Relaxed structures from a DFT study of Zr(MeCp)2Me(OMe) adsorbed on hydroxylated α-Al2O3(0001), with 15.3 bridging OH per nm²

They can include metastable forms and reference structures, such as a clean host or a free molecule. Learned potentials proposed many of the starting structures, and made any amorphous part.

The free adsorbate (C14H20OZr), relaxed in r2SCAN+rVV10:
36
C14H20OZr
Zr 0.244 -0.273 -0.12
C -1.222 -1.27 -1.914
C -1.811 -1.716 -0.704
C -3.153 -1.334 -0.177
C -0.884 -2.577 -0.084
C 0.253 -2.706 -0.925
C 0.038 -1.912 -2.064
H -1.684 -0.598 -2.623
H -3.148 -1.295 0.912
H -3.91 -2.06 -0.486
H -3.462 -0.355 -0.548
H -1.014 -3.047 0.88
H 1.13 -3.298 -0.715
H 0.715 -1.789 -2.895
C 0.559 2.122 -0.905
C 1.514 1.947 0.124
C 1.536 2.64 1.447
C 2.452 0.991 -0.336
C 2.08 0.583 -1.637
C 0.901 1.281 -1.989
H -0.303 2.773 -0.854
H 2.399 3.306 1.523
H 1.599 1.93 2.275
H 0.639 3.241 1.59
H 3.305 0.633 0.219
H 2.604 -0.135 -2.249
H 0.364 1.195 -2.921
C 1.627 -1.248 1.418
H 1.998 -0.495 2.121
H 1.062 -1.989 1.992
H 2.498 -1.755 0.993
C -1.809 1.473 1.747
O -1.039 0.498 1.125
H -1.521 1.573 2.8
H -2.874 1.215 1.711
H -1.682 2.453 1.268

A slab (Al49C14H41O85Zr), relaxed in r2SCAN+rVV10 with the first 35 atoms held:
190
Lattice="12.5758 0 0 -6.2879 10.891 0 0 0 31" pbc="T T F"
Al 0.001 0 5
Al 8.085 1.556 5
Al 3.594 3.112 5
Al -0.897 4.668 5
Al 7.187 6.224 5
Al 2.696 7.78 5
Al -1.796 9.335 5
O 11.002 0.59 5.137
O 1.299 1.069 5.137
O 3.871 1.453 5.137
O 6.511 2.146 5.137
O 9.383 2.625 5.137
O -0.621 3.009 5.137
O 2.019 3.702 5.137
O 4.892 4.181 5.137
O 7.464 4.565 5.137
O -2.472 5.258 5.137
O 0.401 5.737 5.137
O 2.972 6.121 5.137
O 5.612 6.814 5.137
O -4.091 7.293 5.137
O -1.519 7.677 5.137
O 1.121 8.369 5.137
O 3.994 8.848 5.137
O 6.565 9.233 5.137
O -3.37 9.925 5.137
O -0.498 10.404 5.137
O 2.074 10.789 5.137
Al 5.391 1.038 6.002
Al 0.899 2.594 6.002
Al 8.984 4.149 6.002
Al 4.492 5.705 6.002
Al 0.001 7.261 6.002
Al -4.49 8.817 6.002
Al 3.594 10.373 6.002
Al 2.695 0.519 6.281
Al 10.78 2.075 6.281
Al 6.289 3.631 6.281
Al 1.797 5.187 6.281
Al -2.694 6.742 6.281
Al 5.391 8.298 6.281
Al 0.899 9.854 6.28
O 4.275 0.065 7.28
O 6.79 0.559 7.278
O 9.598 0.932 7.279
O -0.216 1.621 7.282
O 2.297 2.114 7.277
O 5.107 2.488 7.278
O 7.87 3.177 7.281
O 10.383 3.67 7.279
O 0.615 4.044 7.279
O 3.377 4.732 7.28
O 5.891 5.226 7.278
O 8.7 5.6 7.279
O -1.115 6.289 7.28
O 1.398 6.783 7.277
O 4.209 7.156 7.279
O 6.97 7.844 7.282
O -3.092 8.338 7.278
O -0.283 8.712 7.279
O 2.479 9.4 7.281
O 4.992 9.893 7.279
O -4.775 10.268 7.28
Al 3.593 3.11 8.149
Al -1.795 9.334 8.149
Al 8.087 1.553 8.151
Al -0.895 4.667 8.152
Al 7.188 6.221 8.151
Al 2.697 7.777 8.151
Al -6.287 10.889 8.152
Al 5.388 1.039 8.61
Al 0.896 2.593 8.613
Al 8.983 4.148 8.611
Al 4.488 5.706 8.611
Al -0.002 7.262 8.611
Al -4.495 8.817 8.612
Al 3.593 10.371 8.612
O 8.362 0.118 9.466
O 11.187 0.478 9.468
O 1.112 0.963 9.468
O 3.867 1.676 9.46
O 6.698 2.032 9.466
O 9.199 2.519 9.467
O -0.62 3.232 9.469
O 2.199 3.587 9.469
O 4.709 4.074 9.463
O 7.465 4.787 9.464
O -2.288 5.145 9.468
O 0.212 5.632 9.465
O 2.965 6.342 9.456
O 5.799 6.698 9.471
O 8.3 7.187 9.467
O -1.521 7.901 9.463
O 1.303 8.259 9.468
O 3.806 8.741 9.469
O 6.563 9.454 9.467
O -3.188 9.813 9.468
O -0.685 10.301 9.464
Al 2.695 0.518 10.388
Al 10.783 2.072 10.389
Al 6.292 3.628 10.383
Al 1.792 5.186 10.395
Al -2.691 6.742 10.385
Al 5.392 8.295 10.394
Al 0.897 9.852 10.384
Al 12.555 0.018 10.725
Al 8.065 1.575 10.721
Al 3.577 3.129 10.716
Al -0.921 4.686 10.722
Al 7.17 6.241 10.722
Al 2.668 7.791 10.722
Al -1.821 9.356 10.718
O 6.939 0.442 11.611
H 4.822 0.602 11.642
O 9.604 1.097 11.571
O -0.424 1.538 11.632
O 2.454 2.002 11.613
O 5.12 2.652 11.557
O 7.666 3.096 11.629
O -2.045 3.554 11.613
H 8.424 3.704 11.65
O 0.613 4.225 11.593
O 3.178 4.659 11.598
O 6.054 5.107 11.621
H 3.903 5.308 11.583
O 8.713 5.765 11.568
O -1.317 6.213 11.627
O 1.553 6.664 11.607
H -0.559 6.824 11.635
O 4.217 7.307 11.55
O 6.768 7.76 11.633
O -2.942 8.223 11.611
O -0.28 8.884 11.569
O 2.28 9.323 11.63
O 5.135 9.778 11.6
H 3.031 9.943 11.616
O -4.768 10.435 11.57
O -2.218 10.877 11.626
H 0.328 2.154 11.668
H 7.515 8.382 11.656
H 7.34 0.16 12.437
H 2.851 1.708 12.437
H -1.641 3.271 12.437
H 6.476 4.782 12.421
H -2.538 7.938 12.434
H 9.774 1.359 12.475
H 5.311 2.838 12.477
H 0.739 4.583 12.474
H 8.888 6.025 12.472
H 1.886 6.432 12.486
H 4.369 7.485 12.477
H -0.141 9.17 12.471
H 5.472 9.536 12.466
H -4.607 10.687 12.479
H 4.387 4.54 13.442
H 3.536 9.058 13.723
H 2.028 3.515 13.762
H 5.893 7.712 13.882
H 0.064 7.016 13.996
H 1.209 8.368 13.952
C 4.435 4.473 14.518
C 0.918 7.469 14.511
O 1.989 6.552 14.559
C 4.082 8.813 14.627
C 5.301 8.085 14.712
C 2.082 3.443 14.848
H 6.446 5.294 15.023
H 1.99 2.388 15.123
H 1.224 3.971 15.272
C 3.376 4.005 15.337
C 5.501 4.889 15.354
H 1.856 10.177 15.41
H 0.603 7.763 15.519
Zr 3.62 6.535 15.711
C 3.661 9.149 15.93
C 5.642 7.994 16.087
C 2.489 10.004 16.28
H 6.517 7.507 16.49
H 9.115 0.088 16.643
C 3.787 4.166 16.681
C 5.098 4.703 16.693
C 4.626 8.623 16.832
H 1.871 9.566 17.066
H 3.202 3.916 17.553
H 5.674 4.945 17.574
H 1.663 5.877 17.626
C 2.452 6.635 17.667
H 1.971 7.609 17.796
H 4.587 8.708 17.908
H 3.044 6.442 18.566

A slab (Al49C14H41O85Zr), relaxed in r2SCAN+rVV10 with the first 35 atoms held:
190
Lattice="12.5758 0 0 -6.2879 10.891 0 0 0 31" pbc="T T F"
Al 0.001 0 5
Al 8.085 1.556 5
Al 3.594 3.112 5
Al -0.897 4.668 5
Al 7.187 6.224 5
Al 2.696 7.78 5
Al -1.796 9.335 5
O 11.002 0.59 5.137
O 1.299 1.069 5.137
O 3.871 1.453 5.137
O 6.511 2.146 5.137
O 9.383 2.625 5.137
O -0.621 3.009 5.137
O 2.019 3.702 5.137
O 4.892 4.181 5.137
O 7.464 4.565 5.137
O -2.472 5.258 5.137
O 0.401 5.737 5.137
O 2.972 6.121 5.137
O 5.612 6.814 5.137
O -4.091 7.293 5.137
O -1.519 7.677 5.137
O 1.121 8.369 5.137
O 3.994 8.848 5.137
O 6.565 9.233 5.137
O -3.37 9.925 5.137
O -0.498 10.404 5.137
O 2.074 10.789 5.137
Al 5.391 1.038 6.002
Al 0.899 2.594 6.002
Al 8.984 4.149 6.002
Al 4.492 5.705 6.002
Al 0.001 7.261 6.002
Al -4.49 8.817 6.002
Al 3.594 10.373 6.002
Al 2.696 0.52 6.281
Al 10.78 2.075 6.281
Al 6.289 3.631 6.281
Al 1.797 5.187 6.281
Al -2.694 6.743 6.281
Al 5.391 8.298 6.281
Al 0.899 9.854 6.281
O 4.275 0.065 7.281
O 6.789 0.558 7.277
O 9.598 0.933 7.279
O -0.216 1.622 7.281
O 2.297 2.117 7.279
O 5.106 2.488 7.278
O 7.869 3.177 7.28
O 10.383 3.671 7.278
O 0.615 4.045 7.279
O 3.375 4.733 7.281
O 5.89 5.227 7.278
O 8.7 5.601 7.279
O -1.114 6.289 7.28
O 1.399 6.783 7.279
O 4.208 7.156 7.279
O 6.971 7.845 7.281
O -3.092 8.339 7.279
O -0.283 8.712 7.279
O 2.479 9.4 7.281
O 4.993 9.894 7.278
O -4.774 10.269 7.279
Al 0.003 -0.001 8.15
Al -0.897 4.667 8.148
Al 8.085 1.554 8.15
Al 3.594 3.111 8.152
Al 7.187 6.222 8.153
Al 2.697 7.778 8.151
Al -1.795 9.335 8.15
Al 5.386 1.039 8.613
Al 0.897 2.594 8.612
Al 8.979 4.151 8.611
Al 4.489 5.705 8.612
Al -0.001 7.263 8.611
Al -4.492 8.818 8.613
Al 3.591 10.373 8.611
O 8.363 0.121 9.465
O 11.186 0.478 9.467
O 1.114 0.966 9.468
O 3.861 1.675 9.462
O 6.697 2.032 9.464
O 9.199 2.521 9.464
O -0.621 3.234 9.465
O 2.197 3.59 9.476
O 4.703 4.072 9.46
O 7.461 4.788 9.462
O -2.289 5.147 9.467
O 0.214 5.634 9.466
O 2.97 6.345 9.466
O 5.796 6.704 9.466
O 8.298 7.189 9.469
O -1.52 7.9 9.464
O 1.306 8.259 9.468
O 3.808 8.745 9.467
O 6.565 9.457 9.464
O -3.188 9.813 9.473
O -0.681 10.299 9.463
Al 2.696 0.52 10.4
Al 10.78 2.074 10.384
Al 6.288 3.627 10.391
Al 1.796 5.186 10.391
Al -2.696 6.743 10.387
Al 5.393 8.296 10.386
Al 0.902 9.855 10.386
Al 12.554 0.02 10.718
Al 8.064 1.578 10.721
Al 3.575 3.125 10.724
Al -0.924 4.688 10.715
Al 7.164 6.239 10.726
Al 2.674 7.801 10.722
Al -1.814 9.355 10.718
O 5.119 2.643 11.548
O 6.944 0.443 11.615
H 4.82 0.62 11.639
O 9.606 1.1 11.57
O -0.418 1.545 11.623
O 2.452 2.006 11.628
H 0.334 2.161 11.629
O 7.661 3.095 11.625
O -2.041 3.554 11.613
O 0.61 4.228 11.591
O 3.183 4.66 11.617
O 6.029 5.112 11.589
H 3.938 5.275 11.621
O 8.709 5.767 11.565
O -1.32 6.211 11.628
O 1.546 6.672 11.611
H -0.567 6.826 11.644
O 4.214 7.325 11.572
O 6.764 7.764 11.632
O -2.937 8.227 11.618
O -0.274 8.879 11.569
O 2.275 9.322 11.631
O 5.145 9.779 11.613
O -4.773 10.442 11.577
O -2.207 10.88 11.614
H 8.405 3.719 11.658
H 7.519 8.376 11.657
H 3.028 9.937 11.651
H 7.357 0.151 12.432
H -1.621 3.262 12.426
H -2.525 7.92 12.43
H 5.556 9.488 12.431
H 9.765 1.383 12.47
H 2.808 1.779 12.496
H 5.301 2.843 12.467
H 0.687 4.582 12.478
H 6.322 4.842 12.463
H 8.87 6.005 12.477
H 1.916 6.415 12.459
H 4.379 7.597 12.474
H -0.106 9.145 12.472
H -4.637 10.748 12.474
H 2.358 4.419 13.634
H 4.83 4.234 13.748
H -2.975 10.509 13.699
H 0.691 2.24 13.875
H 6.094 3.091 14.312
C 5.338 3.823 14.626
C -3.381 10.886 14.644
H -0.618 3.08 14.703
C 2.188 4.435 14.705
H -4.467 10.718 14.664
O 3.192 1.36 14.769
C 0.359 2.605 14.846
H 5.724 0.364 14.882
H 5.87 4.648 15.109
C 1.326 3.58 15.428
H 3.646 5.982 15.382
H 0.207 1.748 15.505
H -2.944 10.304 15.465
C 2.906 5.239 15.634
H 7.197 0.432 15.848
C 6.122 0.251 15.896
Zr 3.731 2.852 15.937
H -0.321 10.106 16.198
H 6.825 2.956 16.79
C 1.558 3.816 16.806
C 5.472 1.197 16.857
C 2.511 4.865 16.93
C 5.93 2.497 17.18
H 3.664 0.097 17.551
C 4.271 0.991 17.58
H 1.05 3.319 17.62
H 2.875 5.283 17.856
C 5.021 3.089 18.087
C 3.99 2.152 18.335
H 5.108 4.073 18.522
H 3.148 2.291 18.996

A slab (Al49C14H41O85Zr), relaxed in r2SCAN+rVV10 with the first 35 atoms held:
190
Lattice="12.5758 0 0 -6.2879 10.891 0 0 0 31" pbc="T T F"
Al 0.001 0 5
Al 8.085 1.556 5
Al 3.594 3.112 5
Al -0.897 4.668 5
Al 7.187 6.224 5
Al 2.696 7.78 5
Al -1.796 9.335 5
O 11.002 0.59 5.137
O 1.299 1.069 5.137
O 3.871 1.453 5.137
O 6.511 2.146 5.137
O 9.383 2.625 5.137
O -0.621 3.009 5.137
O 2.019 3.702 5.137
O 4.892 4.181 5.137
O 7.464 4.565 5.137
O -2.472 5.258 5.137
O 0.401 5.737 5.137
O 2.972 6.121 5.137
O 5.612 6.814 5.137
O -4.091 7.293 5.137
O -1.519 7.677 5.137
O 1.121 8.369 5.137
O 3.994 8.848 5.137
O 6.565 9.233 5.137
O -3.37 9.925 5.137
O -0.498 10.404 5.137
O 2.074 10.789 5.137
Al 5.391 1.038 6.002
Al 0.899 2.594 6.002
Al 8.984 4.149 6.002
Al 4.492 5.705 6.002
Al 0.001 7.261 6.002
Al -4.49 8.817 6.002
Al 3.594 10.373 6.002
Al 2.696 0.519 6.281
Al 10.78 2.075 6.281
Al 6.289 3.631 6.28
Al 1.797 5.187 6.281
Al -2.694 6.742 6.281
Al 5.39 8.298 6.281
Al 0.899 9.854 6.281
O 4.276 0.065 7.281
O 6.789 0.559 7.278
O 9.599 0.932 7.279
O -0.216 1.621 7.281
O 2.297 2.115 7.278
O 5.107 2.488 7.278
O 7.869 3.176 7.28
O 10.383 3.671 7.278
O 0.615 4.044 7.28
O 3.377 4.732 7.281
O 5.891 5.226 7.276
O 8.7 5.6 7.278
O -1.114 6.289 7.281
O 1.399 6.782 7.279
O 4.208 7.156 7.278
O 6.971 7.845 7.28
O -3.091 8.338 7.278
O -0.283 8.712 7.28
O 2.479 9.4 7.281
O 4.993 9.894 7.279
O -4.774 10.268 7.279
Al 8.087 1.554 8.15
Al 7.188 6.221 8.147
Al 3.595 3.11 8.151
Al -0.897 4.667 8.153
Al 2.696 7.778 8.153
Al -1.794 9.333 8.151
Al -6.286 10.89 8.152
Al 5.388 1.037 8.611
Al 0.895 2.595 8.612
Al 8.982 4.149 8.611
Al 4.489 5.705 8.61
Al -0.001 7.261 8.613
Al -4.493 8.816 8.61
Al 3.592 10.373 8.612
O 8.361 0.119 9.464
O 11.186 0.478 9.472
O 1.114 0.965 9.466
O 3.87 1.677 9.463
O 6.694 2.033 9.466
O 9.197 2.519 9.465
O -0.623 3.231 9.467
O 2.203 3.589 9.47
O 4.705 4.075 9.465
O 7.462 4.785 9.46
O -2.288 5.145 9.469
O 0.213 5.63 9.466
O 2.972 6.343 9.463
O 5.797 6.698 9.462
O 8.302 7.185 9.461
O -1.52 7.9 9.467
O 1.306 8.256 9.471
O 3.807 8.742 9.465
O 6.565 9.457 9.465
O -3.187 9.813 9.467
O -0.683 10.299 9.467
Al 2.699 0.519 10.382
Al 10.779 2.074 10.392
Al 6.289 3.627 10.384
Al 1.798 5.186 10.386
Al -2.693 6.739 10.39
Al 5.389 8.292 10.389
Al 0.9 9.85 10.388
Al 12.557 0.017 10.722
Al 8.063 1.576 10.719
Al 3.572 3.135 10.723
Al -0.919 4.688 10.725
Al 7.165 6.236 10.713
Al 2.685 7.793 10.728
Al -1.818 9.354 10.722
O 6.936 0.445 11.608
H 4.826 0.599 11.646
O 9.602 1.109 11.572
O -0.414 1.542 11.63
O 2.453 1.999 11.616
H 0.336 2.162 11.646
O 5.113 2.656 11.568
O 7.661 3.097 11.626
O -2.046 3.556 11.609
H 8.415 3.711 11.649
O 0.623 4.21 11.57
O 3.172 4.657 11.629
O 6.042 5.108 11.61
O 8.704 5.767 11.567
O -1.322 6.209 11.63
O 1.548 6.666 11.604
O 4.226 7.332 11.575
O 6.778 7.769 11.602
O -2.95 8.226 11.605
H 7.54 8.372 11.575
O -0.277 8.881 11.576
O 2.281 9.326 11.623
O 5.137 9.783 11.603
H 3.041 9.934 11.601
O -4.764 10.44 11.571
O -2.217 10.877 11.627
H 3.923 5.275 11.651
H -0.571 6.826 11.656
H 7.32 0.184 12.448
H 2.873 1.706 12.429
H 6.448 4.808 12.426
H 1.943 6.38 12.431
H 9.73 1.376 12.484
H 5.282 2.92 12.472
H -1.679 3.282 12.453
H 0.789 4.473 12.475
H 8.859 6.023 12.476
H 4.419 7.54 12.497
H -2.586 7.957 12.452
H -0.134 9.168 12.478
H 5.466 9.474 12.451
H -4.591 10.729 12.466
H 7.446 8.872 13.539
H 3.018 10.247 13.681
H 11.602 0.747 13.76
H 6.57 6.366 13.939
H 2.433 7.868 13.94
H 3.144 6.241 14.127
C 10.985 0.494 14.615
C 3.099 7.251 14.558
O 4.396 7.796 14.599
C 7.425 8.88 14.619
C 3.462 10.683 14.566
H 8.026 5.828 14.806
C 7.061 6.337 14.912
H 1.453 0.132 15.153
C 7.246 7.727 15.424
H 1.267 9.285 15.517
C -4.991 10.002 15.469
H 6.449 5.74 15.59
H 2.667 7.167 15.562
Zr 5.183 9.226 15.745
C 2.947 10.574 15.874
C 11.22 0.837 15.973
C 1.619 10.008 16.253
H 0.872 10.805 16.312
H -0.502 1.379 16.352
C 10.162 0.318 16.745
C 7.267 8.151 16.771
C -5.098 9.553 16.802
H 1.643 9.518 17.228
H 7.14 7.515 17.634
H 4.698 7.255 17.698
C 4.431 8.318 17.696
H -5.047 10.166 17.69
H 10.059 0.395 17.818
H 3.343 8.387 17.774
H 4.855 8.761 18.602

A slab (Al49C14H41O85Zr), relaxed in r2SCAN+rVV10 with the first 35 atoms held:
190
Lattice="12.5758 0 0 -6.2879 10.891 0 0 0 31" pbc="T T F"
Al 0.001 0 5
Al 8.085 1.556 5
Al 3.594 3.112 5
Al -0.897 4.668 5
Al 7.187 6.224 5
Al 2.696 7.78 5
Al -1.796 9.335 5
O 11.002 0.59 5.137
O 1.299 1.069 5.137
O 3.871 1.453 5.137
O 6.511 2.146 5.137
O 9.383 2.625 5.137
O -0.621 3.009 5.137
O 2.019 3.702 5.137
O 4.892 4.181 5.137
O 7.464 4.565 5.137
O -2.472 5.258 5.137
O 0.401 5.737 5.137
O 2.972 6.121 5.137
O 5.612 6.814 5.137
O -4.091 7.293 5.137
O -1.519 7.677 5.137
O 1.121 8.369 5.137
O 3.994 8.848 5.137
O 6.565 9.233 5.137
O -3.37 9.925 5.137
O -0.498 10.404 5.137
O 2.074 10.789 5.137
Al 5.391 1.038 6.002
Al 0.899 2.594 6.002
Al 8.984 4.149 6.002
Al 4.492 5.705 6.002
Al 0.001 7.261 6.002
Al -4.49 8.817 6.002
Al 3.594 10.373 6.002
Al 2.696 0.519 6.281
Al 10.78 2.075 6.281
Al 6.288 3.631 6.281
Al 1.797 5.186 6.281
Al -2.694 6.742 6.281
Al 5.39 8.298 6.28
Al 0.899 9.854 6.28
O 4.275 0.065 7.282
O 6.789 0.559 7.278
O 9.597 0.933 7.279
O -0.217 1.621 7.281
O 2.297 2.115 7.278
O 5.106 2.489 7.279
O 7.868 3.178 7.281
O 10.382 3.671 7.278
O 0.615 4.045 7.278
O 3.377 4.733 7.281
O 5.89 5.226 7.278
O 8.699 5.601 7.279
O -1.114 6.288 7.28
O 1.399 6.782 7.279
O 4.208 7.156 7.279
O 6.97 7.844 7.281
O -3.092 8.339 7.279
O -0.283 8.712 7.278
O 2.479 9.401 7.28
O 4.992 9.894 7.278
O -4.774 10.267 7.278
Al 2.696 7.778 8.149
Al -6.286 10.89 8.149
Al 8.085 1.555 8.151
Al 3.593 3.109 8.153
Al -0.896 4.666 8.151
Al 7.187 6.221 8.15
Al -1.794 9.333 8.152
Al 5.385 1.039 8.613
Al 0.897 2.593 8.612
Al 8.98 4.15 8.612
Al 4.488 5.703 8.611
Al -0.001 7.261 8.611
Al -4.491 8.818 8.61
Al 3.59 10.375 8.61
O 8.361 0.121 9.465
O 11.183 0.475 9.471
O 1.113 0.958 9.46
O 3.867 1.676 9.465
O 6.693 2.034 9.469
O 9.197 2.52 9.466
O -0.623 3.233 9.463
O 2.202 3.593 9.465
O 4.705 4.076 9.469
O 7.461 4.789 9.465
O -2.29 5.146 9.47
O 0.214 5.632 9.466
O 2.971 6.345 9.465
O 5.793 6.7 9.466
O 8.299 7.188 9.466
O -1.519 7.9 9.462
O 1.305 8.258 9.468
O 3.806 8.745 9.463
O 6.565 9.455 9.462
O -3.189 9.809 9.475
O -0.682 10.299 9.465
Al 2.694 0.515 10.399
Al 10.779 2.073 10.389
Al 6.287 3.63 10.392
Al 1.798 5.184 10.388
Al -2.693 6.741 10.385
Al 5.386 8.296 10.375
Al 0.902 9.855 10.389
Al 12.564 0.016 10.717
Al 8.062 1.578 10.721
Al 3.569 3.129 10.725
Al -0.921 4.686 10.722
Al 7.165 6.243 10.721
Al 2.67 7.8 10.719
Al -1.813 9.358 10.721
O 6.939 0.444 11.611
H 4.821 0.611 11.638
O 9.6 1.106 11.58
O -0.414 1.548 11.605
O 2.424 2.006 11.584
H 0.344 2.157 11.627
O 5.11 2.655 11.571
O 7.661 3.099 11.628
O -2.046 3.555 11.612
O 0.619 4.215 11.573
O 3.169 4.651 11.632
O 6.04 5.116 11.613
O 8.704 5.778 11.575
O -1.315 6.209 11.628
O 1.548 6.667 11.611
H -0.556 6.816 11.643
O 4.21 7.329 11.574
O 6.762 7.775 11.608
O -2.918 8.217 11.623
H 7.502 8.406 11.6
O -0.271 8.879 11.568
O 2.275 9.32 11.63
O 5.15 9.776 11.617
O -4.771 10.445 11.596
O -2.213 10.879 11.622
H 8.412 3.715 11.655
H 3.925 5.262 11.659
H 3.023 9.94 11.659
H 7.333 0.167 12.442
H -1.66 3.281 12.447
H 6.43 4.837 12.445
H 1.95 6.379 12.434
H -2.462 7.889 12.404
H 5.586 9.464 12.415
H 9.71 1.403 12.484
H 2.712 1.751 12.462
H 5.273 2.903 12.481
H 0.77 4.495 12.476
H 8.85 6.049 12.482
H 4.342 7.653 12.465
H -0.099 9.136 12.473
H -4.62 10.743 12.501
H 11.441 0.546 13.427
H -4.219 8.458 13.491
H 3.923 0.842 13.941
H 0.378 2.669 14.107
H 5.929 7.665 14.255
C 11.352 0.465 14.502
H 3.031 2.297 14.47
C -4.535 8.288 14.511
O 2 0.516 14.607
C 3.205 1.23 14.673
H -2.033 9.363 14.715
H 4.092 9.375 14.812
C 6.741 7.912 14.922
H -0.917 3.537 14.953
C -0.155 2.756 15.056
C 4.53 10.268 15.235
C -0.775 1.447 15.422
C -2.29 8.859 15.649
H 3.653 1.154 15.671
H -1.654 7.973 15.739
C -3.735 8.48 15.659
Zr -5.536 10.306 15.677
H 0.552 3.091 15.817
C 6.731 7.865 16.337
H -2.034 9.525 16.475
C 4.666 10.56 16.608
C 11.56 0.945 16.721
C -4.554 8.222 16.789
H 5.887 7.611 16.961
H 4.367 9.924 17.429
C 1.704 0.191 17.601
H 1.691 1.286 17.573
H -0.778 1.447 17.646
H -3.538 10.762 17.652
H -4.24 8.287 17.82
H -5.068 10.771 18.531

The free adsorbate (C14H20OZr), relaxed in r2SCAN+rVV10:
36
C14H20OZr
Zr 0.222 0.202 0.092
C 2.317 -0.315 -1.232
C 2.218 -1.368 -0.288
C 1.96 -2.806 -0.592
C 2.407 -0.799 0.991
C 2.642 0.59 0.84
C 2.594 0.887 -0.537
H 2.201 -0.42 -2.301
H 1.444 -3.299 0.234
H 2.897 -3.342 -0.766
H 1.34 -2.913 -1.482
H 2.373 -1.335 1.926
H 2.812 1.294 1.641
H 2.731 1.86 -0.982
C -1.447 1.728 -1.086
C -1.966 1.562 0.218
C -3.243 0.879 0.585
C -1.049 2.17 1.112
C 0.025 2.703 0.367
C -0.216 2.419 -1
H -1.899 1.358 -1.994
H -4.103 1.424 0.189
H -3.356 0.82 1.667
H -3.288 -0.137 0.189
H -1.158 2.204 2.185
H 0.88 3.228 0.766
H 0.412 2.699 -1.832
C -0.322 -0.551 2.18
H -1.398 -0.468 2.354
H -0.057 -1.611 2.248
H 0.189 -0.032 2.997
C -1.66 -1.741 -1.765
O -0.736 -1.174 -0.899
H -2.206 -2.549 -1.263
H -1.165 -2.166 -2.647
H -2.395 -1.003 -2.114
